Relaxed point defects in ZnHgGe2P4 (I-42m)

Each is one defect in a periodic cell, named by the atoms that it adds and removes. Nearby atoms may have rearranged, and its site needn't be the most stable one. Unless it was free, the lattice is the bulk crystal's, which may come from another functional.

P in place of one Zn atom (Ge12Hg6P25Zn5, charge +1), loosely relaxed in r2SCAN:
48
Lattice="2.731 -8.1929 -5.6573 -2.731 8.1929 -5.6573 10.9239 0 0" pbc="T T T"
P -0.003 0.017 -11.205
P 4.19 -1.325 -9.882
P 9.661 -1.238 -9.94
P 1.244 1.275 -9.932
P 6.714 1.317 -9.876
Ge 10.974 -2.761 -8.486
Ge 5.508 -2.722 -8.501
Ge 2.741 -0.077 -8.505
Ge 8.169 0.074 -8.5
Ge 5.411 2.719 -8.494
Ge -0.051 2.768 -8.474
P 9.51 -4.06 -7.13
P 4.057 -3.969 -7.125
P 1.421 -1.43 -7.127
P 6.934 -1.448 -7.145
P 3.977 1.441 -7.144
P 9.51 1.416 -7.126
P 6.881 3.949 -7.125
P 1.416 4.07 -7.125
Hg 5.466 -5.46 -5.72
Zn 8.175 -2.793 -5.672
Zn 2.741 -2.693 -5.663
Hg 5.467 0.003 -5.714
Zn 8.202 2.675 -5.654
Zn 2.742 2.79 -5.668
Hg 5.484 5.44 -5.715
Hg 10.933 -5.448 -5.59
Hg 0.004 -0.011 -5.609
Hg -0.042 5.462 -5.626
P 1.437 -3.981 -4.197
P 6.844 -4.041 -4.197
P 9.471 -1.485 -4.215
P 4.016 -1.397 -4.195
P 6.925 1.386 -4.18
P 1.453 1.472 -4.213
P 4.083 4.034 -4.198
P 9.501 3.972 -4.189
Ge 10.846 -2.789 -2.824
Ge 5.425 -2.709 -2.84
Ge 8.182 -0.1 -2.818
Ge 2.754 0.075 -2.832
Ge 5.504 2.705 -2.836
Ge 0.088 2.768 -2.81
P 6.738 -1.329 -1.458
P 4.197 1.306 -1.465
P 1.208 -1.245 -1.385
P 9.696 1.256 -1.34
Zn 5.464 -0.014 -0.016

P in place of one Zn atom (Ge12Hg6P25Zn5, charge +2, atomic moments summing to 0.6 μB), relaxed in r2SCAN:
48
Lattice="2.731 -8.1929 -5.6573 -2.731 8.1929 -5.6573 10.9239 0 0" pbc="T T T"
P -0.001 -0.001 -11.249
P 4.193 -1.317 -9.882
P 9.656 -1.275 -9.949
P 1.263 1.276 -9.949
P 6.727 1.313 -9.882
Ge 10.997 -2.764 -8.494
Ge 5.501 -2.721 -8.501
Ge 2.748 -0.075 -8.506
Ge 8.173 0.071 -8.505
Ge 5.421 2.716 -8.499
Ge -0.073 2.761 -8.491
P 4.053 -3.973 -7.115
P 9.514 -4.033 -7.144
P 1.422 -1.424 -7.128
P 6.94 -1.438 -7.146
P 3.98 1.435 -7.146
P 9.507 1.415 -7.128
P 1.409 4.033 -7.143
P 6.877 3.963 -7.116
Hg 5.478 -5.445 -5.721
Zn 8.185 -2.772 -5.667
Zn 2.736 -2.693 -5.663
Hg 5.462 0 -5.703
Zn 8.196 2.682 -5.661
Zn 2.735 2.768 -5.667
Hg 5.455 5.432 -5.72
Hg 10.922 -5.417 -5.59
Hg 0.003 -0.006 -5.622
Hg -0.005 5.419 -5.596
P 6.859 -4.04 -4.199
P 1.422 -3.95 -4.179
P 9.471 -1.453 -4.202
P 4.011 -1.407 -4.189
P 1.453 1.447 -4.201
P 6.917 1.401 -4.186
P 9.505 3.945 -4.178
P 4.065 4.034 -4.199
Ge 10.828 -2.755 -2.805
Ge 5.429 -2.726 -2.845
Ge 8.157 -0.086 -2.822
Ge 2.771 0.077 -2.825
Ge 0.097 2.747 -2.802
Ge 5.497 2.721 -2.845
P 6.726 -1.331 -1.457
P 4.203 1.32 -1.458
P 1.247 -1.258 -1.35
P 9.675 1.256 -1.342
Zn 5.464 -0.007 -0.016

Hg in place of one P atom (Ge12Hg7P23Zn6, charge +1), relaxed in r2SCAN:
48
Lattice="2.731 -8.1929 -5.6573 -2.731 8.1929 -5.6573 10.9239 0 0" pbc="T T T"
P 4.31 -1.465 -9.864
P 9.692 -1.226 -9.765
P 6.739 1.28 -9.825
Hg 1.223 1.224 -9.605
Ge 5.539 -2.825 -8.474
Ge 2.951 -0.221 -8.5
Ge -0.245 2.928 -8.491
Ge 10.946 -2.744 -8.421
Ge 8.172 0.028 -8.43
Ge 5.438 2.677 -8.428
P 3.961 -4.02 -7.126
P 9.454 -4.036 -7.092
P 6.909 -1.476 -7.101
P 1.478 -1.437 -7.092
P 4.033 1.348 -7.086
P 9.426 1.499 -7.079
P 1.367 3.999 -7.101
P 6.849 4.046 -7.115
Hg 5.628 -5.308 -5.865
Hg 10.908 0.022 -5.699
Zn 2.713 2.687 -5.678
Hg 10.871 -5.467 -5.615
Zn 8.156 -2.772 -5.597
Zn 2.708 -2.73 -5.605
Hg 5.499 -0.043 -5.618
Zn 8.117 2.762 -5.623
Hg -0.013 5.429 -5.587
Hg 5.484 5.495 -5.565
Zn 2.762 8.143 -5.623
P 12.189 -3.896 -4.208
P 4.032 -1.459 -4.179
P 9.427 -1.376 -4.207
P 1.421 1.418 -4.19
P 6.874 1.43 -4.168
P 4.065 3.943 -4.191
P 9.451 4.019 -4.171
P 6.84 -4.079 -4.11
Ge 5.412 -2.747 -2.761
Ge 10.811 -2.671 -2.83
Ge 2.712 -0.028 -2.849
Ge 8.141 0.01 -2.827
Ge -0.018 2.713 -2.845
Ge 5.47 2.681 -2.8
P 1.327 -1.361 -1.478
P 9.565 1.339 -1.473
P 6.77 -1.321 -1.436
P 4.172 1.196 -1.445
Zn 10.731 -0.192 -0.25

Hg in place of one P atom (Ge12Hg7P23Zn6, charge +3), relaxed in r2SCAN:
48
Lattice="2.731 -8.1929 -5.6573 -2.731 8.1929 -5.6573 10.9239 0 0" pbc="T T T"
Zn 5.502 -0.055 -11.272
P 4.277 -1.435 -9.864
P 9.691 -1.224 -9.781
P 6.743 1.284 -9.84
Hg 1.231 1.227 -9.61
Ge 5.517 -2.824 -8.46
Ge 8.17 0.024 -8.453
Ge 10.948 -2.743 -8.443
Ge 2.972 -0.223 -8.422
Ge 5.451 2.682 -8.443
Ge -0.234 2.949 -8.419
P 3.95 -4.041 -7.115
P 9.446 -4.011 -7.115
P 1.483 -1.454 -7.094
P 6.908 -1.475 -7.11
P 4.041 1.367 -7.082
P 9.432 1.492 -7.089
P 1.376 4.014 -7.085
P 6.867 4.028 -7.109
Hg 5.635 -5.327 -5.859
Hg 10.904 0.007 -5.699
Zn 2.714 2.692 -5.651
Hg 10.846 -5.447 -5.633
Zn 2.723 -2.751 -5.578
Zn 8.146 -2.775 -5.577
Hg 5.503 -0.079 -5.619
Zn 8.123 2.763 -5.594
Hg -0.044 5.466 -5.59
Hg 5.498 5.484 -5.574
P 12.215 -3.946 -4.211
P 4.029 -1.456 -4.178
P 9.446 -1.401 -4.214
P 1.411 1.412 -4.202
P 6.857 1.422 -4.194
P 4.054 3.973 -4.198
P 9.462 4.021 -4.183
P 6.83 -4.092 -4.117
Ge 2.714 -0.013 -2.855
Ge -0.024 2.704 -2.852
Ge 5.414 -2.744 -2.769
Ge 10.829 -2.683 -2.821
Ge 8.14 0.001 -2.841
Ge 5.468 2.698 -2.807
P 1.322 -1.332 -1.48
P 4.195 1.194 -1.462
P 9.534 1.347 -1.491
P 6.776 -1.329 -1.449
Zn 10.706 -0.17 -0.244

Hg in place of one P atom (Ge12Hg7P23Zn6, charge -1), relaxed in r2SCAN:
48
Lattice="2.731 -8.1929 -5.6573 -2.731 8.1929 -5.6573 10.9239 0 0" pbc="T T T"
Zn 5.478 -0.059 -11.27
P 4.243 -1.336 -9.771
P 9.745 -1.169 -9.823
Hg 1.224 1.234 -9.835
P 6.741 1.276 -9.817
Ge 5.506 -2.773 -8.486
Ge 10.943 -2.712 -8.422
Ge 2.813 -0.094 -8.401
Ge 8.2 0.026 -8.43
Ge 5.419 2.683 -8.432
Ge -0.12 2.798 -8.396
P 3.962 -3.99 -7.159
P 9.469 -4.041 -7.1
P 6.914 -1.474 -7.107
P 6.844 4.049 -7.123
P 1.471 -1.498 -7.016
P 4.065 1.385 -7.028
P 9.401 1.471 -7.017
P 1.372 4.06 -7.025
Hg 5.47 -5.469 -5.937
Hg 10.896 -0.012 -5.68
Zn 2.73 2.726 -5.658
Hg 10.896 -5.465 -5.604
Zn 2.693 -2.808 -5.555
Zn 8.13 -2.806 -5.601
Hg 5.496 -0.071 -5.613
Zn 8.106 2.774 -5.625
Hg 5.505 5.514 -5.556
Hg 0.007 5.518 -5.528
P 6.778 -4.146 -4.174
P 4.035 -1.488 -4.186
P 9.415 -1.427 -4.203
P 1.424 1.42 -4.197
P 6.871 1.432 -4.209
P 4.061 3.983 -4.17
P 9.438 4.047 -4.191
P 1.342 -4.018 -4.129
Ge 10.843 -2.722 -2.858
Ge 2.721 -0.044 -2.853
Ge 8.126 0.005 -2.853
Ge -0.036 2.73 -2.858
Ge 5.418 -2.779 -2.761
Ge 5.488 2.682 -2.816
P 1.315 -1.384 -1.509
P 4.211 1.196 -1.484
P 9.538 1.336 -1.516
P 6.764 -1.325 -1.45
Zn 10.899 -0.015 -0.312

Hg in place of one Ge atom (Ge11Hg7P24Zn6, charge -2), relaxed in r2SCAN:
48
Lattice="2.731 -8.1929 -5.6573 -2.731 8.1929 -5.6573 10.9239 0 0" pbc="T T T"
Zn 5.467 -0.004 -11.306
P 1.391 1.186 -9.942
P 4.203 -1.327 -9.841
P 9.618 -1.28 -9.841
P 6.758 1.285 -9.834
Ge 2.761 -0.006 -8.559
Ge 5.452 -2.774 -8.485
Ge 10.928 -2.721 -8.493
Hg 0 2.728 -8.474
Ge 5.458 2.732 -8.483
Ge 8.159 -0.028 -8.422
P 1.458 -1.404 -7.159
P 4.011 -4.036 -7.11
P 9.49 -4.028 -7.12
P 6.851 -1.481 -7.114
P 4.023 1.428 -7.134
P 6.903 4.03 -7.137
P 9.365 1.34 -7.041
P 1.561 4.123 -7.045
Zn 2.697 -2.695 -5.674
Zn 8.191 -2.728 -5.653
Hg 10.91 -0.024 -5.675
Zn 8.153 2.711 -5.652
Zn 2.775 2.754 -5.654
Hg 0.014 5.48 -5.671
Hg 5.48 5.461 -5.651
Hg 5.465 -5.467 -5.646
Hg 10.921 -5.461 -5.64
Hg 5.445 -0.002 -5.648
P 1.341 -3.919 -4.28
P 6.897 -4.018 -4.187
P 4.034 -1.45 -4.175
P 9.452 -1.403 -4.186
P 1.438 1.436 -4.223
P 6.869 1.452 -4.179
P 4.057 4.012 -4.176
P 9.486 4.026 -4.212
Ge 10.894 -2.723 -2.9
Ge 5.504 -2.705 -2.768
Ge 2.721 -0.005 -2.837
Ge 8.201 0.045 -2.829
Ge 0.002 2.727 -2.84
Ge 5.461 2.728 -2.806
P 1.278 -1.33 -1.499
P 6.806 -1.249 -1.456
P 4.166 1.291 -1.461
P 9.638 1.308 -1.453
Zn 0.032 -0.034 -0.023

Zn in place of one P atom (Ge12Hg6P23Zn7, charge +1), relaxed in r2SCAN:
48
Lattice="2.731 -8.1929 -5.6573 -2.731 8.1929 -5.6573 10.9239 0 0" pbc="T T T"
Zn 5.478 -0.034 -11.269
P 4.255 -1.397 -9.834
P 6.735 1.291 -9.809
P 9.828 -1.093 -9.715
Zn 0.76 0.744 -9.488
Ge 2.8 -0.112 -8.564
Ge 5.517 -2.778 -8.471
Ge -0.117 2.764 -8.532
Ge 10.989 -2.738 -8.378
Ge 8.172 0.065 -8.393
Ge 5.433 2.698 -8.42
P 3.972 -4.023 -7.117
P 9.464 -4.026 -7.089
P 6.909 -1.46 -7.093
P 3.997 1.368 -7.122
P 1.379 3.981 -7.114
P 6.877 4.055 -7.11
P 1.512 -1.441 -7.048
P 9.427 1.519 -7.039
Hg 5.594 -5.328 -5.813
Hg 5.454 -0.015 -5.668
Hg 10.914 0.023 -5.696
Zn 2.757 2.736 -5.673
Hg 10.868 -5.445 -5.59
Zn 8.156 -2.766 -5.596
Zn 2.738 -2.743 -5.574
Zn 8.115 2.778 -5.593
Hg 0.038 5.412 -5.591
Hg 5.543 5.563 -5.588
P 1.362 -3.983 -4.187
P 4.061 -1.451 -4.168
P 9.459 -1.401 -4.207
P 1.447 1.438 -4.204
P 6.844 1.434 -4.186
P 4.097 4.022 -4.194
P 9.464 4.037 -4.164
P 6.842 -4.073 -4.115
Ge 10.872 -2.724 -2.86
Ge 2.731 -0.012 -2.86
Ge 8.137 0.006 -2.863
Ge 0 2.723 -2.857
Ge 5.466 2.707 -2.797
Ge 5.428 -2.752 -2.748
P 1.368 -1.395 -1.51
P 9.527 1.37 -1.514
P 6.772 -1.287 -1.433
P 4.164 1.22 -1.436
Zn 10.666 -0.257 -0.451

Zn in place of one P atom (Ge12Hg6P23Zn7, charge -1), loosely relaxed in r2SCAN:
48
Lattice="2.731 -8.1929 -5.6573 -2.731 8.1929 -5.6573 10.9239 0 0" pbc="T T T"
P 4.219 -1.315 -9.781
P 9.92 -0.984 -9.759
P 6.748 1.282 -9.82
Zn 0.908 0.901 -9.542
Ge 5.504 -2.754 -8.482
Ge 5.384 2.7 -8.48
Ge 10.974 -2.68 -8.383
Ge 2.734 -0.104 -8.415
Ge 8.218 0.069 -8.401
Ge -0.103 2.708 -8.388
P 4.053 -4.066 -7.146
P 9.479 -4.022 -7.091
P 6.934 -1.464 -7.114
P 4.02 1.392 -7.075
P 1.382 4.031 -7.061
P 6.834 4.061 -7.146
P 1.512 -1.529 -6.95
P 9.387 1.496 -6.944
Hg 4.965 -5.977 -5.674
Hg 5.496 -0.024 -5.679
Hg 10.908 -0.023 -5.667
Zn 2.769 2.768 -5.651
Zn 2.726 8.171 -5.65
Hg 10.911 -5.464 -5.607
Zn 2.788 -2.863 -5.566
Zn 8.075 -2.857 -5.592
Zn 8.064 2.807 -5.59
Hg 0.034 5.513 -5.581
Hg 5.635 5.656 -5.551
P 6.671 -4.248 -4.266
P 4.089 -1.482 -4.214
P 9.403 -1.461 -4.221
P 1.444 1.443 -4.22
P 6.835 1.449 -4.181
P 4.122 4.077 -4.206
P 9.43 4.103 -4.206
P 1.404 -4.056 -4.13
Ge 10.875 -2.739 -2.881
Ge 2.786 -0.024 -2.893
Ge 8.131 0 -2.868
Ge -0.023 2.79 -2.899
Ge 5.448 -2.807 -2.799
Ge 5.453 2.726 -2.789
P 1.362 -1.375 -1.575
P 9.544 1.372 -1.576
P 6.767 -1.318 -1.456
P 4.149 1.278 -1.453
Zn 0.252 0.256 -0.468

Zn in place of one Ge atom (Ge11Hg6P24Zn7, charge -2), relaxed in r2SCAN:
48
Lattice="2.731 -8.1929 -5.6573 -2.731 8.1929 -5.6573 10.9239 0 0" pbc="T T T"
Zn 5.462 -0.001 -11.306
P 4.175 -1.314 -9.847
P 9.621 -1.286 -9.848
P 1.299 1.269 -9.843
P 6.765 1.292 -9.846
Ge 5.453 -2.749 -8.481
Ge 10.929 -2.723 -8.492
Ge 2.726 0.011 -8.542
Zn 0.002 2.727 -8.491
Ge 5.461 2.731 -8.487
Ge 8.195 0.01 -8.435
P 4.017 -4.032 -7.107
P 9.497 -4.033 -7.116
P 6.882 -1.456 -7.119
P 1.448 -1.418 -7.137
P 4.028 1.427 -7.127
P 9.457 1.441 -7.137
P 1.465 4.022 -7.14
P 6.897 4.035 -7.132
Zn 8.195 -2.731 -5.652
Hg 5.457 -0.003 -5.65
Hg 10.879 0.013 -5.699
Zn 8.182 2.701 -5.677
Zn 2.739 2.763 -5.677
Hg 0.044 5.445 -5.695
Hg 5.469 5.462 -5.651
Zn -2.685 8.187 -5.652
Hg 5.433 -5.498 -5.623
Hg 10.955 -5.429 -5.617
Zn 2.685 -2.723 -5.649
P 1.435 -4 -4.181
P 6.892 -4.024 -4.193
P 4.033 -1.444 -4.186
P 9.479 -1.418 -4.191
P 1.434 1.433 -4.219
P 6.889 1.445 -4.184
P 4.036 4.016 -4.184
P 9.487 4.028 -4.213
Ge 10.932 -2.738 -2.884
Ge 5.465 -2.741 -2.779
Ge 2.722 -0.005 -2.837
Ge 8.2 0.016 -2.825
Ge 0 2.728 -2.837
Ge 5.461 2.73 -2.814
P 1.288 -1.314 -1.477
P 6.774 -1.275 -1.459
P 4.16 1.298 -1.458
P 9.634 1.301 -1.449

Ge in place of one Hg atom (Ge13Hg5P24Zn6, charge +2), loosely relaxed in r2SCAN:
48
Lattice="2.731 -8.1929 -5.6573 -2.731 8.1929 -5.6573 10.9239 0 0" pbc="T T T"
Zn 10.922 -0.001 -11.312
P 9.61 -1.302 -9.858
P 1.312 1.297 -9.856
P 4.138 -1.286 -9.832
P 6.783 1.278 -9.833
Ge 5.435 -2.738 -8.496
Ge 10.848 -2.724 -8.457
Ge 8.18 -0.059 -8.468
Ge 2.743 0.055 -8.466
Ge 0.069 2.716 -8.457
Ge 5.484 2.731 -8.5
P 9.467 -4.062 -7.11
P 3.991 -4.038 -7.142
P 6.867 -1.456 -7.114
P 4.054 1.453 -7.112
P 6.927 4.03 -7.145
P 1.454 4.055 -7.113
P 1.374 -1.384 -7.004
P 9.547 1.377 -7.001
Hg 10.911 -5.485 -5.664
Hg 5.471 -5.423 -5.654
Zn 8.198 -2.727 -5.7
Hg 5.46 -0.002 -5.653
Ge 10.922 -0.004 -5.666
Zn 2.723 2.724 -5.7
Hg 5.451 5.417 -5.654
Hg 0.01 5.479 -5.664
Zn 2.716 -2.769 -5.611
Zn 8.205 2.765 -5.613
P 9.554 -1.384 -4.311
P 1.368 1.374 -4.311
P 1.443 -4.101 -4.168
P 6.935 -4.008 -4.2
P 4.046 -1.458 -4.21
P 6.876 1.453 -4.21
P 3.985 4.005 -4.199
P 9.479 4.096 -4.166
Ge 2.731 -0.054 -2.855
Ge 8.192 0.047 -2.858
Ge 5.495 -2.725 -2.836
Ge 10.976 -2.739 -2.843
Ge -0.054 2.732 -2.844
Ge 5.426 2.722 -2.838
P 1.293 -1.295 -1.47
P 6.802 -1.293 -1.481
P 4.122 1.288 -1.481
P 9.628 1.29 -1.472
Zn 5.46 -0.005 -0.013

Ge in place of one Zn atom (Ge13Hg6P24Zn5, charge +2), relaxed in r2SCAN:
48
Lattice="2.731 -8.1929 -5.6573 -2.731 8.1929 -5.6573 10.9239 0 0" pbc="T T T"
P 4.187 -1.307 -9.866
P 9.6 -1.332 -9.89
P 1.324 1.327 -9.894
P 6.738 1.302 -9.866
Ge 10.974 -2.752 -8.483
Ge 5.488 -2.731 -8.497
Ge 2.751 -0.046 -8.491
Ge 8.172 0.042 -8.488
Ge -0.047 2.747 -8.485
Ge 5.435 2.724 -8.497
P 4.037 -3.998 -7.117
P 9.501 -4.018 -7.138
P 1.433 -1.428 -7.121
P 6.915 -1.431 -7.131
P 4.008 1.424 -7.131
P 9.494 1.424 -7.121
P 1.423 4.011 -7.135
P 6.89 3.991 -7.12
Hg 5.501 -5.428 -5.717
Zn 2.735 -2.712 -5.662
Zn 8.193 -2.739 -5.667
Hg 0.002 -0.003 -5.651
Hg 5.463 -0.002 -5.668
Zn 2.731 2.732 -5.665
Zn 8.189 2.703 -5.662
Hg 5.43 5.421 -5.717
Ge 8.191 8.189 -5.654
Hg 10.895 -5.408 -5.594
Hg 0.029 5.403 -5.594
P 1.43 -3.977 -4.179
P 6.887 -4.023 -4.201
P 4.017 -1.425 -4.193
P 9.485 -1.433 -4.202
P 1.439 1.429 -4.199
P 6.908 1.419 -4.188
P 4.038 4.02 -4.203
P 9.492 3.972 -4.181
Ge 5.443 -2.737 -2.841
Ge 10.865 -2.737 -2.819
Ge 8.164 -0.054 -2.835
Ge 2.763 0.047 -2.837
Ge 0.059 2.737 -2.819
Ge 5.478 2.731 -2.842
P 6.733 -1.314 -1.461
P 4.193 1.304 -1.46
P 1.324 -1.317 -1.419
P 9.602 1.315 -1.419
Zn 5.464 -0.006 -0.007
